Relaxed structures from a DFT study of a regular O atom near the interface of amorphous Al2O3 on amorphous InGa3Zn2O8

They can include metastable forms and reference structures, such as a clean host or a free molecule. Learned potentials proposed many of the starting structures, and made any amorphous part.

A reaction's end (Al52Ga30HIn10O158Zn20, charge +1), relaxed in HSE06:
271
Lattice="11 0 0 0 11 0 0 0 25.3497" pbc="T T T"
O 7.879 9.37 0.2
Ga 8.351 3.991 0.283
O 0.297 9.93 0.277
In 2.547 3.907 0.397
Zn 7.527 0.302 0.644
O 5.598 7.207 0.629
Zn 3.598 0.694 0.689
Ga 5.546 5.259 0.928
Ga 9.596 9.106 0.925
Ga 3.459 7.355 0.985
O 3.694 5.482 1.101
O 8.974 5.541 1.112
O 5.828 3.204 1.174
O 1.538 7.749 1.173
In 0.013 6.224 1.26
O 8.999 2.892 1.602
O 2.993 2.32 1.671
Zn 10.951 2.906 1.683
O 3.295 10.121 1.738
O 0.356 1.021 1.75
Zn 1.447 9.711 1.904
O 8.993 10.557 2.126
O 6.299 0.369 2.168
O 0.761 4.508 2.341
O 9.89 7.818 2.321
Ga 6.06 2.111 2.601
O 3.958 7.824 2.747
O 5.996 5.543 2.758
Zn 8.317 6.419 2.772
Ga 10.287 0.402 3.139
O 7.258 8.018 3.061
Zn 8.721 3.64 3.329
Ga 5.633 7.311 3.344
Ga 2.841 2.038 3.457
Ga 3.865 9.895 3.454
In 7.3 10.026 3.451
O 0.378 9.863 3.597
O 4.667 2.559 3.842
O 7.282 2.441 3.942
Zn 4.79 4.598 3.895
O 0.951 6.754 3.871
Ga 10.711 8.104 3.967
O 2.877 0.371 4.128
Ga 1.276 4.842 4.08
O 9.991 1.87 4.273
O 8.69 5.244 4.302
Zn 2.807 7.156 4.28
O 5.438 9.755 4.375
O 1.772 2.978 4.569
O 3.115 5.237 4.654
O 8.635 10.682 4.943
O 2.974 8.931 5.003
Zn 1.616 10.35 5.122
Ga 8.296 1.515 5.226
O 5.167 7.225 5.159
Ga 5.481 2.462 5.555
O 5.901 4.27 5.609
O 10.018 8.028 5.631
O 0.523 4.714 5.813
Zn 10.68 2.938 5.881
Ga 4.628 8.855 5.963
O 6.635 1.161 6.125
In 7.792 4.994 6.208
Zn 4.788 5.865 6.417
O 8.743 2.858 6.506
In 2.432 3.865 6.517
Zn 10.738 6.346 6.591
O 4.042 2.45 6.724
In 9.099 9.572 6.708
O 0.585 10.3 6.7
O 4.536 10.442 6.982
O 7.079 9.173 7.226
Ga 6.303 10.82 7.395
O 0.942 2.486 7.45
O 9.178 5.723 7.468
O 1.314 7.075 7.478
O 3.607 5.092 7.733
O 6.295 6.006 7.658
Zn 1.482 0.614 7.767
O 4.215 8.044 7.77
Ga 0.848 8.764 7.793
O 8.832 0.255 8.103
Ga 4.426 1.921 8.434
In 8.024 2.22 8.495
O 10.101 8.848 8.476
O 6.107 1.173 8.706
Zn 2.859 6.703 8.697
Ga 3.854 9.78 8.652
In 6.161 7.822 8.777
O 3.132 0.736 8.871
O 2.038 9.508 8.93
Ga 5.436 4.831 8.952
O 7.11 3.992 9.077
Ga 0.349 2.736 9.221
Zn 8.768 5.129 9.237
O 9.634 3.22 9.545
O 4.465 3.296 9.643
O 5.47 9.708 9.619
O 0.24 0.87 9.704
Ga 9.571 10.95 9.811
O 1.579 3.944 9.866
Ga 9.478 7.908 9.917
O 4.85 6.294 9.971
O 7.759 7.309 9.978
Zn 1.923 0.045 10.36
O 10.043 6.237 10.382
Zn 6.272 0.253 10.574
O 8.199 1.025 10.585
O 2.106 6.901 10.637
Ga 3.064 3.335 10.826
O 9.746 9.47 10.997
In 0.715 5.4 11.195
O 2.978 9.805 11.351
O 2.426 1.742 11.526
In 9.125 2.615 11.688
Zn 7.803 6.303 11.738
Ga 4.41 6.348 11.768
Ga 2.192 8.281 11.885
O 3.556 4.642 12.043
O 5.324 1.014 12.106
O 10.932 3.571 12.082
O 8.133 4.444 12.171
O 6.046 6.884 12.439
Zn 3.668 0.152 12.546
O 10.277 1.073 12.828
Ga 1.058 1.532 12.812
Ga 9.827 9.072 12.843
O 3.469 7.455 12.988
O 8.478 7.805 13.001
O 0.617 8.325 12.973
O 0.721 5.64 13.299
O 1.959 0.058 13.533
Ga 6.184 1.847 13.459
Ga 6.714 8.208 13.572
O 8.029 2.129 13.664
O 5.955 3.649 13.764
Al 0.131 4.08 13.828
Zn 4.058 4.089 13.778
O 6.551 9.999 13.827
Al 7.795 4.081 13.864
O 1.357 2.814 14.042
Al 0.745 7.072 14.253
O 9.692 9.997 14.432
Ga 9.44 0.93 14.577
O 9.528 4.161 14.623
Al 3.74 7.496 14.819
O 7.452 5.581 14.859
O 4.158 5.683 15.017
O 5.756 7.582 15.127
O 3.386 9.297 15.109
O 5.517 1.328 15.162
Al 2.013 10.464 15.161
O 2.092 6.831 15.307
O 10.358 7.273 15.282
Al 6.477 10.809 15.355
O 3.291 3.421 15.54
Al 5.82 5.735 15.604
Al 8.844 6.421 15.652
O 10.546 1.94 15.837
Al 1.477 2.513 15.821
O 8.083 0.339 15.919
O 0.816 4.301 15.907
Al 2.514 5.132 15.868
Al 9.955 8.96 15.913
O 2.289 0.949 16.062
O 8.296 8.106 16.125
O 0.675 9.643 16.051
Al 4.799 2.681 16.187
Al 9.864 3.604 16.38
O 5.833 4.1 16.536
O 5.772 9.765 16.572
Al 4.09 9.34 16.748
Al 6.654 8.187 16.802
O 8.181 2.878 16.861
O 8.973 5.24 16.987
O 4.062 7.64 17.06
O 6.482 6.355 17.24
Al 8.06 1.242 17.442
Al 7.384 4.367 17.394
O 2.582 5.309 17.615
O 4.347 1.949 17.687
O 2.938 10.193 17.654
O 1.598 2.579 17.773
Al 1.175 9.628 17.777
Al 2.73 1.029 17.916
H 5.986 6.296 18.088
Al 2.858 6.975 18.134
O 10.399 3.509 18.19
O 10.245 9.12 18.163
O 6.617 0.7 18.301
Al 1.173 4.377 18.321
O 1.443 7.981 18.285
O 9.458 0.872 18.459
Al 0.015 1.844 18.539
O 7.003 8.637 18.495
O 0.962 0.218 18.586
O 0.099 5.795 18.558
Al 9.451 5.112 18.991
Al 10.81 7.478 19.032
O 7.645 4.546 19.116
Al 5.181 1.593 19.231
Al 6.463 10.179 19.331
Al 9.583 10.333 19.342
O 9.039 6.92 19.363
O 3.422 0.935 19.682
O 4.862 9.324 19.688
O 3.502 6.78 19.756
Al 7.464 7.476 19.762
O 6.019 6.382 19.881
O 1.895 4.299 20.065
O 0.564 1.913 20.247
O 6.027 2.849 20.209
O 8.063 10.195 20.205
Al 6.298 4.637 20.443
Al 1.119 0.168 20.467
Al 4.9 7.736 20.52
O 5.731 0.429 20.563
O 2.215 9.731 20.609
O 9.921 4.713 20.681
O 0.304 7.485 20.735
Al 3.888 10.48 20.671
Al 3.014 5.475 20.821
O 10.554 10.354 20.78
Al 1.4 3.043 21.237
O 4.462 4.602 21.341
O 6.786 8.262 21.264
Al 6.684 1.693 21.556
Al 0.175 5.809 21.567
Al 1.834 8.164 21.555
O 3.772 8.194 21.859
Al 7.758 9.624 21.87
O 8.359 2.379 21.972
O 7.299 4.935 21.972
O 1.935 6.267 21.966
Al 8.961 4.238 22.088
O 2.794 2.479 22.234
O 1.123 0.441 22.258
O 0.535 3.997 22.409
O 3.992 10.938 22.479
Al 4.255 3.405 22.637
Al 10.746 10.239 22.601
O 7.032 0.056 22.689
O 9.223 9.105 22.731
O 9.887 5.991 22.819
O 5.723 2.447 22.859
Al 2.585 0.862 23.036
O 0.934 8.872 23.044
Al 6.683 5.783 23.41
O 5.102 6.362 23.355
Al 9.365 7.493 23.542
Al 4.299 7.863 23.482
Al 5.44 10.81 23.514
Al 8.828 1.806 23.594
O 10.101 0.593 23.897
O 9.349 3.634 23.93
O 7.682 7.135 23.986
O 5.536 9.099 23.981
Al 0.125 4.015 24.078
O 4.131 3.488 24.405
O 2.986 8.043 24.624
O 2.178 0.594 24.69
Al 5.776 2.57 24.755
O 6.743 4.628 24.81
Al 1.149 8.428 24.785
O 5.192 0.836 24.916
O 7.592 1.916 24.851
O 0.986 5.199 25.016
O 10.368 7.737 24.98
Al 6.683 8.202 25.02
O 0.606 2.646 25.089
Al 0.484 0.788 25.248
